Relaxed structures: Pm-3m FeCo(110) on F-43m AlP(110)

2 cells of FeCo(110) on 1 of AlP(110), with [1-10] along [1-10]; the film is strained by −3.4% and −3.4% in the plane and +3.7% along its normal. The learned potential PET-MAD placed the film on the substrate, for up to three pairs of terminations. DFT then relaxed up to 6 Å on each side of the interface, with the rest of the substrate held and the rest of the film rigid, and the same atoms of each slab alone.

The interface (10 Al, 12 Co, 12 Fe and 10 P atoms), relaxed in r2SCAN+rVV10:
44
Lattice="3.8633 0 0 0 5.4636 0 0 0 43.2" pbc="T T F"
P 3.858 1.223 6.652
Al 1.927 2.326 7.26
Al 3.863 0.003 8.674
P 1.93 4.099 8.769
P 0 1.342 10.668
Al 1.933 2.717 10.706
Al 0 0 12.614
P 1.932 4.098 12.614
P 0 1.366 14.546
Al 1.932 2.732 14.546
Al 0 0 16.477
P 1.932 4.098 16.477
P 0 1.366 18.409
Al 1.932 2.732 18.409
Al 0.011 5.458 20.339
P 1.943 4.093 20.354
P 0.019 1.372 22.259
Al 1.95 2.731 22.291
Al 0.032 0.189 24.285
P 1.966 3.989 24.303
Fe 1.968 2.556 26.135
Co 0.038 3.966 26.21
Fe 1.968 5.41 26.177
Co 0.038 1.255 26.393
Co 1.974 1.257 28.287
Fe 0.043 2.641 28.271
Co 1.975 3.985 28.252
Fe 0.043 5.335 28.271
Co 0.049 1.258 30.308
Fe 1.98 2.627 30.3
Co 0.049 3.991 30.311
Fe 1.98 5.355 30.296
Co 1.983 1.258 32.34
Fe 0.051 2.624 32.34
Co 1.983 3.99 32.34
Fe 0.051 5.356 32.34
Co 0.051 1.258 34.414
Fe 1.983 2.624 34.414
Co 0.051 3.99 34.414
Fe 1.983 5.356 34.414
Co 1.983 1.258 36.488
Fe 0.051 2.624 36.488
Co 1.983 3.99 36.488
Fe 0.051 5.356 36.488

The strained slab of Pm-3m FeCo(110) alone (12 Co and 12 Fe atoms), relaxed in r2SCAN+rVV10:
24
Lattice="3.8633 0 0 0 5.4636 0 0 0 24" pbc="T T F"
Fe 2.204 2.604 6.88
Fe 2.204 5.336 6.88
Co 0.273 1.238 7.034
Co 0.273 3.97 7.034
Co 2.204 1.238 8.966
Fe 0.273 2.604 8.953
Co 2.204 3.97 8.966
Fe 0.273 5.336 8.953
Co 0.273 1.238 11.005
Fe 2.204 2.604 11.001
Co 0.273 3.97 11.005
Fe 2.204 5.336 11.001
Co 2.204 1.238 13.037
Fe 0.273 2.604 13.037
Co 2.204 3.97 13.037
Fe 0.273 5.336 13.037
Co 0.273 1.238 15.112
Fe 2.204 2.604 15.112
Co 0.273 3.97 15.112
Fe 2.204 5.336 15.112
Co 2.204 1.238 17.186
Fe 0.273 2.604 17.186
Co 2.204 3.97 17.186
Fe 0.273 5.336 17.186
